Relaxed structures: P4mm BaTiO3(110) on Pnma BaCu2Se2(100)

2 cells of BaTiO3(110) on 1 of BaCu2Se2(100), with [001] along [010]; the film is strained by +3.4% and −4.4% in the plane and +0.4% along its normal. The learned potential PET-MAD placed the film on the substrate, for up to three pairs of terminations. DFT then relaxed up to 6 Å on each side of the interface, with the rest of the substrate held and the rest of the film rigid, and the same atoms of each slab alone.

The interface (24 Ba, 20 Cu, 42 O, 20 Se and 14 Ti atoms), relaxed in r2SCAN+rVV10:
120
Lattice="4.1754 0 0 0 10.7516 0 0 0 57.6" pbc="T T F"
Cu 3.131 0.571 7.221
Se 1.043 1.733 7.315
Cu 3.126 6.702 7.602
Se 3.131 8.948 7.783
Cu 1.044 3.889 8.283
Cu 1.043 10.225 8.372
Se 3.131 4.876 8.953
Ba 1.04 7.314 9.986
Ba 3.131 1.835 10.113
Se 1.044 10.33 10.893
Cu 3.128 4.884 11.632
Cu 3.131 9.554 11.837
Se 1.044 3.554 12.155
Se 3.131 7.198 12.567
Cu 1.044 1.197 12.884
Cu 1.044 5.842 13.1
Se 3.131 0.42 13.875
Ba 1.044 8.845 14.657
Ba 3.131 3.469 14.82
Se 1.044 5.796 15.602
Cu 3.131 0.466 16.377
Cu 3.131 6.573 16.593
Se 1.044 1.822 16.91
Se 3.131 8.93 17.322
Cu 1.044 4.179 17.639
Cu 1.044 10.286 17.855
Se 3.131 4.955 18.63
Ba 1.044 7.282 19.412
Ba 3.131 1.906 19.575
Se 1.044 10.331 20.357
Cu 3.131 4.91 21.132
Cu 3.131 9.554 21.348
Se 1.044 3.554 21.665
Se 3.131 7.198 22.077
Cu 1.044 1.197 22.395
Cu 1.044 5.842 22.611
Se 3.131 0.42 23.385
Ba 1.044 8.845 24.167
Ba 3.132 3.449 24.375
Se 1.046 5.781 25.093
Cu 3.132 0.468 25.903
Cu 3.133 6.525 26.059
Se 1.044 1.743 26.45
Se 3.139 8.92 26.776
Cu 1.045 4.03 27.243
Cu 1.055 10.268 27.462
Se 3.132 4.862 28.116
Ba 1.045 7.208 28.638
Ba 3.143 1.823 29.209
Se 1.077 10.173 29.945
O 0.997 2.884 30.756
O 1.013 6.225 30.947
Ba 3.225 4.661 31.634
O 3.055 1.85 32.224
Ti 1.21 2.025 32.319
O 3.059 7.303 32.412
Ba 3.192 9.943 32.35
Ti 1.227 7.157 32.464
O 1.041 3.295 33.619
O 1.022 0.539 33.651
O 1.007 8.68 33.664
O 1.021 5.917 33.751
Ba 3.241 1.91 35.06
Ti 1.256 4.571 35.125
O 3.05 4.574 35.118
Ba 3.239 7.269 35.14
Ti 1.213 9.984 35.095
O 3.04 9.974 35.115
O 1.027 0.566 36.501
O 1.038 3.226 36.485
O 1.048 5.914 36.516
O 1.037 8.61 36.501
Ti 1.224 1.897 37.919
O 3.062 1.896 37.919
Ba 3.233 4.585 37.918
Ti 1.224 7.273 37.919
O 3.062 7.272 37.919
Ba 3.233 9.961 37.918
O 1.045 0.553 39.332
O 1.044 3.241 39.329
O 1.045 5.929 39.332
O 1.044 8.617 39.329
Ba 3.233 1.897 40.741
Ti 1.224 4.585 40.741
O 3.062 4.584 40.742
Ba 3.233 7.273 40.741
Ti 1.224 9.961 40.741
O 3.062 9.96 40.742
O 1.044 0.553 42.151
O 1.045 3.241 42.154
O 1.044 5.929 42.151
O 1.045 8.617 42.154
Ti 1.224 1.897 43.564
O 3.062 1.896 43.565
Ba 3.233 4.585 43.563
Ti 1.224 7.273 43.564
O 3.062 7.272 43.565
Ba 3.233 9.961 43.563
O 1.045 0.553 44.977
O 1.044 3.241 44.974
O 1.045 5.929 44.977
O 1.044 8.617 44.974
Ba 3.245 1.899 46.354
Ti 1.239 4.548 46.404
O 3.051 4.583 46.408
Ba 3.245 7.274 46.354
Ti 1.239 9.923 46.404
O 3.051 9.958 46.408
O 1.062 0.666 47.663
O 1.062 6.041 47.663
O 0.992 3.429 47.928
O 0.992 8.805 47.928
Ti 1.222 1.782 49.066
O 3.066 2.025 49.144
Ti 1.222 7.158 49.066
O 3.066 7.401 49.144
Ba 3.219 4.673 49.464
Ba 3.219 10.049 49.464
O 1.042 0.618 50.384
O 1.042 5.993 50.384

The strained slab of P4mm BaTiO3(110) alone (14 Ba, 42 O and 14 Ti atoms), relaxed in r2SCAN+rVV10:
70
Lattice="4.1754 0 0 0 10.7516 0 0 0 33.6" pbc="T T F"
O 1.041 0.642 7.174
O 1.041 6.018 7.174
Ba 3.207 4.705 8.088
Ba 3.207 10.081 8.087
O 3.066 2.053 8.405
O 3.066 7.429 8.405
Ti 1.212 1.818 8.475
Ti 1.212 7.194 8.475
O 0.999 3.484 9.591
O 0.999 8.86 9.591
O 1.066 0.722 9.896
O 1.067 6.098 9.896
Ti 1.238 4.581 11.137
O 3.052 4.625 11.126
Ti 1.238 9.957 11.137
O 3.052 10 11.126
Ba 3.237 1.938 11.182
Ba 3.237 7.314 11.182
O 1.054 3.254 12.52
O 1.054 8.63 12.52
O 1.037 0.567 12.598
O 1.037 5.943 12.598
Ti 1.226 1.905 13.971
O 3.064 1.904 13.972
Ba 3.236 4.593 13.97
Ti 1.226 7.281 13.971
O 3.064 7.28 13.972
Ba 3.236 9.969 13.97
O 1.047 0.561 15.384
O 1.046 3.249 15.381
O 1.047 5.937 15.384
O 1.046 8.625 15.381
Ba 3.236 1.905 16.793
Ti 1.226 4.593 16.794
O 3.064 4.592 16.794
Ba 3.236 7.281 16.793
Ti 1.226 9.969 16.794
O 3.064 9.968 16.794
O 1.046 0.561 18.204
O 1.047 3.249 18.206
O 1.046 5.937 18.204
O 1.047 8.624 18.206
Ti 1.226 1.905 19.616
O 3.064 1.904 19.617
Ba 3.236 4.593 19.616
Ti 1.226 7.281 19.616
O 3.064 7.28 19.617
Ba 3.236 9.969 19.616
O 1.047 0.561 21.029
O 1.046 3.249 21.026
O 1.047 5.937 21.029
O 1.046 8.625 21.026
Ba 3.247 1.906 22.406
Ba 3.247 7.282 22.406
Ti 1.241 4.555 22.456
O 3.053 4.59 22.46
Ti 1.241 9.931 22.456
O 3.053 9.966 22.46
O 1.065 0.673 23.715
O 1.065 6.049 23.715
O 0.994 3.437 23.981
O 0.994 8.813 23.981
Ti 1.224 1.789 25.119
Ti 1.224 7.165 25.119
O 3.068 2.032 25.196
O 3.068 7.408 25.196
Ba 3.221 4.681 25.517
Ba 3.221 10.056 25.517
O 1.044 0.625 26.436
O 1.044 6.001 26.436

The interface (24 Ba, 20 Cu, 42 O, 20 Se and 14 Ti atoms), relaxed in r2SCAN+rVV10:
120
Lattice="4.1754 0 0 0 10.7516 0 0 0 57.6" pbc="T T F"
Se 3.13 4.969 6.904
Ba 1.041 7.089 7.738
Ba 3.131 2.05 8.015
Se 1.044 10.358 8.469
Cu 3.12 4.954 9.333
Cu 3.131 9.573 9.535
Se 1.044 3.571 10.037
Se 3.131 7.217 10.357
Cu 1.043 1.117 10.621
Cu 1.039 5.888 10.931
Se 3.13 0.394 11.635
Ba 1.044 8.845 12.446
Ba 3.131 3.469 12.609
Se 1.044 5.796 13.391
Cu 3.131 0.466 14.166
Cu 3.131 6.573 14.382
Se 1.044 1.822 14.699
Se 3.131 8.93 15.111
Cu 1.044 4.179 15.428
Cu 1.044 10.286 15.645
Se 3.131 4.955 16.419
Ba 1.044 7.282 17.201
Ba 3.131 1.906 17.365
Se 1.044 10.331 18.146
Cu 3.131 4.91 18.921
Cu 3.131 9.554 19.137
Se 1.044 3.554 19.454
Se 3.131 7.198 19.866
Cu 1.044 1.197 20.184
Cu 1.044 5.842 20.4
Se 3.131 0.42 21.174
Ba 1.044 8.845 21.957
Ba 3.131 3.469 22.12
Se 1.044 5.796 22.902
Cu 3.131 0.466 23.677
Cu 3.131 6.573 23.892
Se 1.044 1.822 24.21
Se 3.131 8.93 24.622
Cu 1.04 4.156 24.939
Cu 1.042 10.294 25.21
Se 3.127 4.928 25.906
Ba 1.039 7.257 26.637
Ba 3.126 1.892 26.85
Se 1.036 10.374 27.78
Cu 3.124 9.402 28.309
Cu 3.127 4.889 28.417
Se 1.037 3.462 28.881
Se 3.12 7.222 29.277
Cu 1.03 6.013 29.637
Cu 1.015 1.401 29.931
O 1.015 0.107 31.265
O 1.04 5.369 31.483
Ba 3.183 3.982 31.935
Ba 3.212 9.376 32.171
Ti 1.237 1.223 32.746
O 3.054 1.351 32.667
O 3.071 6.696 32.745
Ti 1.249 6.538 32.833
O 0.984 2.828 33.791
O 0.988 8.222 33.772
O 1.052 0.038 34.081
O 1.078 5.45 34.237
Ba 3.247 1.253 35.417
Ti 1.25 3.9 35.376
O 3.047 3.921 35.407
Ti 1.244 9.285 35.366
O 3.046 9.315 35.356
Ba 3.246 6.615 35.46
O 1.061 7.946 36.743
O 1.052 2.553 36.759
O 1.042 10.631 36.815
O 1.043 5.243 36.87
Ti 1.229 1.219 38.211
O 3.068 1.218 38.212
Ba 3.239 3.907 38.211
Ti 1.229 6.595 38.211
O 3.068 6.594 38.212
Ba 3.239 9.283 38.211
O 1.049 2.563 39.621
O 1.051 5.251 39.624
O 1.049 7.939 39.621
O 1.051 10.626 39.624
Ba 3.239 1.219 41.033
Ti 1.229 3.907 41.034
O 3.068 3.906 41.034
Ba 3.239 6.595 41.033
Ti 1.229 9.283 41.034
O 3.068 9.281 41.034
O 1.051 2.563 42.447
O 1.049 5.251 42.444
O 1.051 7.938 42.447
O 1.049 10.627 42.444
Ti 1.229 1.219 43.856
O 3.068 1.218 43.857
Ba 3.239 3.907 43.856
Ti 1.229 6.595 43.856
O 3.068 6.594 43.857
Ba 3.239 9.283 43.856
O 1.049 2.563 45.266
O 1.051 5.251 45.269
O 1.049 7.939 45.266
O 1.051 10.626 45.269
Ba 3.251 1.22 46.647
Ba 3.251 6.596 46.647
Ti 1.245 3.869 46.696
O 3.056 3.904 46.7
Ti 1.245 9.245 46.696
O 3.056 9.28 46.7
O 1.068 5.363 47.955
O 1.068 10.739 47.955
O 0.998 2.751 48.221
O 0.998 8.127 48.221
Ti 1.228 1.103 49.359
O 3.072 1.346 49.437
Ti 1.228 6.479 49.359
O 3.072 6.722 49.437
Ba 3.224 3.994 49.757
Ba 3.224 9.37 49.757
O 1.047 5.315 50.676
O 1.047 10.691 50.676

The interface (24 Ba, 20 Cu, 42 O, 20 Se and 14 Ti atoms), relaxed in r2SCAN+rVV10:
120
Lattice="4.1754 0 0 0 10.7516 0 0 0 57.6" pbc="T T F"
Ba 3.128 3.75 6.958
Se 1.042 5.989 7.253
Cu 3.128 7.029 7.748
Cu 3.134 0.568 8.449
Se 1.043 1.842 8.504
Se 3.13 9.015 9.008
Cu 1.041 4.359 9.29
Cu 1.045 10.213 9.573
Se 3.13 4.92 10.36
Ba 1.041 7.297 11.03
Ba 3.131 1.909 11.399
Se 1.044 10.331 12.063
Cu 3.131 4.91 12.837
Cu 3.131 9.554 13.053
Se 1.044 3.554 13.371
Se 3.131 7.198 13.783
Cu 1.044 1.197 14.1
Cu 1.044 5.842 14.316
Se 3.131 0.42 15.091
Ba 1.044 8.845 15.873
Ba 3.131 3.469 16.036
Se 1.044 5.796 16.818
Cu 3.131 0.466 17.593
Cu 3.131 6.573 17.809
Se 1.044 1.822 18.126
Se 3.131 8.93 18.538
Cu 1.044 4.179 18.855
Cu 1.044 10.286 19.071
Se 3.131 4.955 19.846
Ba 1.044 7.282 20.628
Ba 3.131 1.906 20.791
Se 1.044 10.331 21.573
Cu 3.131 4.91 22.348
Cu 3.131 9.554 22.564
Se 1.044 3.554 22.881
Se 3.131 7.198 23.293
Cu 1.044 1.197 23.611
Cu 1.044 5.842 23.827
Se 3.131 0.428 24.533
Ba 1.042 8.897 25.214
Ba 3.129 3.396 25.666
Se 1.038 5.768 26.351
Cu 3.124 6.767 26.852
Cu 3.129 0.408 27.051
Se 1.045 1.635 27.559
Se 3.123 8.844 28.034
Cu 1.035 10.089 28.145
Cu 1.081 3.123 29.361
Ba 1.011 6.614 29.647
Se 3.167 3.931 30.174
O 3.056 7.542 31.021
O 3.173 0.098 31.276
Ba 1.16 9.503 31.962
O 0.959 6.676 32.532
Ti 3.315 1.23 32.592
O 0.997 1.397 32.615
Ba 1.11 4.017 32.662
Ti 3.293 6.852 32.67
O 3.123 2.792 33.946
O 3.096 5.4 33.937
O 3.109 8.181 33.881
O 3.133 0.066 34.016
Ba 1.151 1.374 35.353
O 0.958 4.081 35.393
Ti 3.3 4.053 35.367
Ba 1.151 6.77 35.375
O 0.963 9.443 35.367
Ti 3.34 9.47 35.376
O 3.13 8.097 36.748
O 3.131 0.031 36.784
O 3.12 2.721 36.776
O 3.116 5.431 36.779
O 0.973 1.384 38.183
Ti 3.31 1.385 38.182
Ba 1.144 4.073 38.181
O 0.973 6.759 38.183
Ti 3.31 6.761 38.182
Ba 1.144 9.448 38.181
O 3.131 0.041 39.595
O 3.13 2.729 39.592
O 3.131 5.416 39.595
O 3.13 8.105 39.592
Ba 1.144 1.385 41.004
O 0.973 4.072 41.005
Ti 3.31 4.073 41.005
Ba 1.144 6.761 41.004
O 0.973 9.447 41.005
Ti 3.31 9.449 41.005
O 3.13 0.041 42.415
O 3.131 2.728 42.418
O 3.13 5.417 42.415
O 3.131 8.104 42.418
O 0.973 1.384 43.828
Ti 3.31 1.385 43.827
Ba 1.144 4.073 43.827
O 0.973 6.759 43.828
Ti 3.31 6.761 43.827
Ba 1.144 9.448 43.827
O 3.131 0.041 45.24
O 3.13 2.729 45.237
O 3.131 5.416 45.24
O 3.13 8.105 45.237
Ba 1.156 1.386 46.617
Ba 1.156 6.762 46.617
Ti 3.325 4.035 46.667
O 0.962 4.07 46.671
O 0.962 9.446 46.671
Ti 3.325 9.411 46.667
O 3.149 0.153 47.926
O 3.149 5.529 47.926
O 3.078 2.917 48.192
O 3.078 8.293 48.192
Ti 3.309 1.269 49.33
Ti 3.309 6.645 49.33
O 0.977 1.512 49.408
O 0.977 6.888 49.408
Ba 1.13 4.16 49.728
Ba 1.13 9.536 49.728
O 3.128 0.105 50.647
O 3.128 5.481 50.647
